Relaxed structures: Fm-3m Cu(111) on P4/nmm NaMgAs(001)

14 cells of Cu(111) on 4 of NaMgAs(001), with [1-21] along [100]; the film is strained by −0.1% and −1.2% in the plane and +0.4% along its normal. The learned potential PET-MAD placed the film on the substrate, for up to three pairs of terminations. DFT then relaxed up to 6 Å on each side of the interface, with the rest of the substrate held and the rest of the film rigid, and the same atoms of each slab alone.

The interface (As24Cu84Mg24Na24), relaxed in r2SCAN+rVV10:
156
Lattice="4.3654 0 0 0 17.4615 0 0 0 44.8" pbc="T T F"
Na 4.359 2.186 6.688
Na 4.359 6.552 6.688
Na 4.359 10.917 6.688
Na 4.359 15.283 6.688
As 2.172 0.003 7.608
As 2.172 4.369 7.608
As 2.172 8.734 7.608
As 2.172 13.099 7.608
Mg 4.353 -0.001 9.166
Mg 2.173 2.184 9.167
Mg 4.353 4.365 9.166
Mg 2.173 6.549 9.167
Mg 4.353 8.73 9.166
Mg 2.173 10.915 9.167
Mg 4.353 13.095 9.166
Mg 2.173 15.28 9.167
As 4.358 2.185 10.696
As 4.358 6.55 10.696
As 4.358 10.916 10.696
As 4.358 15.281 10.696
Na 2.183 0 11.71
Na 2.183 4.365 11.71
Na 2.183 8.731 11.71
Na 2.183 13.096 11.71
Na 0 2.183 13.619
Na 0 6.548 13.619
Na 0 10.913 13.619
Na 0 15.279 13.619
As 2.183 0 14.664
As 2.183 4.365 14.664
As 2.183 8.731 14.664
As 2.183 13.096 14.664
Mg 0 0 16.207
Mg 2.183 2.183 16.207
Mg 0 4.365 16.207
Mg 2.183 6.548 16.207
Mg 0 8.731 16.207
Mg 2.183 10.913 16.207
Mg 0 13.096 16.207
Mg 2.183 15.279 16.207
As 0 2.183 17.749
As 0 6.548 17.749
As 0 10.913 17.749
As 0 15.279 17.749
Na 2.183 0 18.794
Na 2.183 4.365 18.794
Na 2.183 8.731 18.794
Na 2.183 13.096 18.794
Na 0 2.183 20.703
Na 0 6.548 20.703
Na 0 10.913 20.703
Na 0 15.279 20.703
As 2.185 0.016 21.685
As 2.185 4.372 21.749
As 2.185 13.067 21.701
As 2.185 8.726 21.764
Mg 0.003 -0.001 23.219
Mg 0.003 13.095 23.236
Mg 2.185 15.279 23.188
Mg 2.185 2.165 23.261
Mg 0.003 4.351 23.288
Mg 2.185 6.541 23.303
Mg 0.003 8.736 23.305
Mg 2.185 10.925 23.289
As 0.003 2.145 24.843
As 0.003 15.283 24.756
As 0.003 6.537 24.893
As 0.003 10.944 24.878
Na 2.189 4.299 25.627
Na 2.189 8.757 25.635
Na 2.188 13.199 25.604
Na 2.188 17.384 25.596
Cu 0.018 6.442 27.586
Cu 0.019 11.409 27.645
Cu 0.023 1.463 27.734
Cu 0.03 3.957 27.94
Cu 0.029 8.923 27.948
Cu 0.031 13.911 27.909
Cu 0.03 16.416 27.878
Cu 2.202 2.692 28.004
Cu 2.199 10.187 28.024
Cu 2.208 15.169 27.984
Cu 2.204 0.211 28.128
Cu 2.201 5.211 28.088
Cu 2.2 7.666 28.069
Cu 2.202 12.655 28.114
Cu 3.722 0.211 29.98
Cu 1.478 1.467 30.036
Cu 3.69 2.685 29.973
Cu 1.488 3.936 30.036
Cu 3.709 5.209 29.978
Cu 1.475 6.44 30.041
Cu 3.704 7.665 29.977
Cu 1.489 8.934 30.036
Cu 3.694 10.193 29.97
Cu 1.476 11.411 30.035
Cu 3.718 12.656 29.977
Cu 1.488 13.932 30.037
Cu 3.686 15.168 29.985
Cu 1.486 16.398 30.04
Cu 2.928 1.447 32.047
Cu 2.93 3.943 32.041
Cu 2.931 8.93 32.04
Cu 2.927 11.425 32.047
Cu 2.931 13.916 32.044
Cu 2.931 16.417 32.047
Cu 0.744 0.2 32.068
Cu 0.737 2.697 32.072
Cu 0.741 5.188 32.069
Cu 2.927 6.436 32.05
Cu 0.739 7.686 32.071
Cu 0.737 10.176 32.071
Cu 0.743 12.672 32.067
Cu 0.739 15.166 32.075
Cu 2.171 0.2 34.12
Cu 4.353 1.447 34.12
Cu 2.171 2.694 34.12
Cu 4.353 3.941 34.12
Cu 2.171 5.189 34.12
Cu 4.353 6.436 34.12
Cu 2.171 7.683 34.12
Cu 4.353 8.93 34.12
Cu 2.171 10.178 34.12
Cu 4.353 11.425 34.12
Cu 2.171 12.672 34.12
Cu 4.353 13.919 34.12
Cu 2.171 15.167 34.12
Cu 4.353 16.414 34.12
Cu 3.616 0.193 36.161
Cu 1.434 1.44 36.161
Cu 3.616 2.688 36.161
Cu 1.434 3.935 36.161
Cu 3.616 5.182 36.161
Cu 1.434 6.429 36.161
Cu 3.616 7.677 36.161
Cu 1.434 8.924 36.161
Cu 3.616 10.171 36.161
Cu 1.434 11.418 36.161
Cu 3.616 12.665 36.161
Cu 1.434 13.913 36.161
Cu 3.616 15.16 36.161
Cu 1.434 16.407 36.161
Cu 0.7 0.193 38.198
Cu 2.882 1.441 38.198
Cu 0.7 2.688 38.198
Cu 2.882 3.935 38.198
Cu 0.7 5.182 38.198
Cu 2.882 6.43 38.198
Cu 0.7 7.677 38.198
Cu 2.882 8.924 38.198
Cu 0.7 10.171 38.198
Cu 2.882 11.419 38.198
Cu 0.7 12.666 38.198
Cu 2.882 13.913 38.198
Cu 0.7 15.16 38.198
Cu 2.882 16.408 38.198

The strained slab of Fm-3m Cu(111) alone (Cu84), relaxed in r2SCAN+rVV10:
84
Lattice="4.3654 0 0 0 17.4615 0 0 0 24" pbc="T T F"
Cu 2.255 0.197 6.861
Cu 0.072 1.444 6.861
Cu 2.255 2.691 6.861
Cu 0.072 3.938 6.86
Cu 2.254 5.186 6.861
Cu 0.072 6.433 6.861
Cu 2.255 7.68 6.861
Cu 0.072 8.928 6.86
Cu 2.254 10.175 6.86
Cu 0.071 11.422 6.86
Cu 2.254 12.669 6.861
Cu 0.072 13.916 6.861
Cu 2.255 15.164 6.861
Cu 0.072 16.411 6.861
Cu 3.701 0.197 8.908
Cu 1.519 1.444 8.908
Cu 3.702 2.692 8.908
Cu 1.519 3.939 8.908
Cu 3.701 5.186 8.907
Cu 1.519 6.434 8.908
Cu 3.701 7.68 8.908
Cu 1.518 8.928 8.907
Cu 3.701 10.175 8.907
Cu 1.518 11.422 8.907
Cu 3.701 12.669 8.908
Cu 1.518 13.917 8.907
Cu 3.701 15.164 8.908
Cu 1.518 16.411 8.908
Cu 0.77 0.197 10.961
Cu 2.953 1.444 10.96
Cu 0.77 2.692 10.96
Cu 2.953 3.939 10.96
Cu 0.77 5.186 10.96
Cu 2.953 6.433 10.96
Cu 0.77 7.681 10.96
Cu 2.952 8.928 10.96
Cu 0.769 10.175 10.96
Cu 2.952 11.422 10.96
Cu 0.77 12.67 10.96
Cu 2.952 13.917 10.96
Cu 0.77 15.164 10.96
Cu 2.952 16.411 10.96
Cu 2.207 0.197 13.021
Cu 0.024 1.444 13.021
Cu 2.207 2.691 13.021
Cu 0.024 3.938 13.021
Cu 2.207 5.186 13.021
Cu 0.024 6.433 13.021
Cu 2.207 7.68 13.021
Cu 0.024 8.928 13.021
Cu 2.207 10.175 13.021
Cu 0.024 11.422 13.021
Cu 2.207 12.669 13.021
Cu 0.024 13.916 13.021
Cu 2.207 15.164 13.021
Cu 0.024 16.411 13.021
Cu 3.653 0.19 15.061
Cu 1.47 1.437 15.061
Cu 3.653 2.685 15.061
Cu 1.47 3.932 15.061
Cu 3.653 5.179 15.061
Cu 1.47 6.426 15.061
Cu 3.653 7.674 15.061
Cu 1.47 8.921 15.061
Cu 3.653 10.168 15.061
Cu 1.47 11.415 15.061
Cu 3.653 12.663 15.061
Cu 1.47 13.91 15.061
Cu 3.653 15.157 15.061
Cu 1.47 16.404 15.061
Cu 0.736 0.19 17.099
Cu 2.919 1.438 17.099
Cu 0.736 2.685 17.099
Cu 2.919 3.932 17.099
Cu 0.736 5.179 17.099
Cu 2.919 6.427 17.099
Cu 0.736 7.674 17.099
Cu 2.919 8.921 17.099
Cu 0.736 10.168 17.099
Cu 2.919 11.416 17.099
Cu 0.736 12.663 17.099
Cu 2.919 13.91 17.099
Cu 0.736 15.158 17.099
Cu 2.919 16.405 17.099
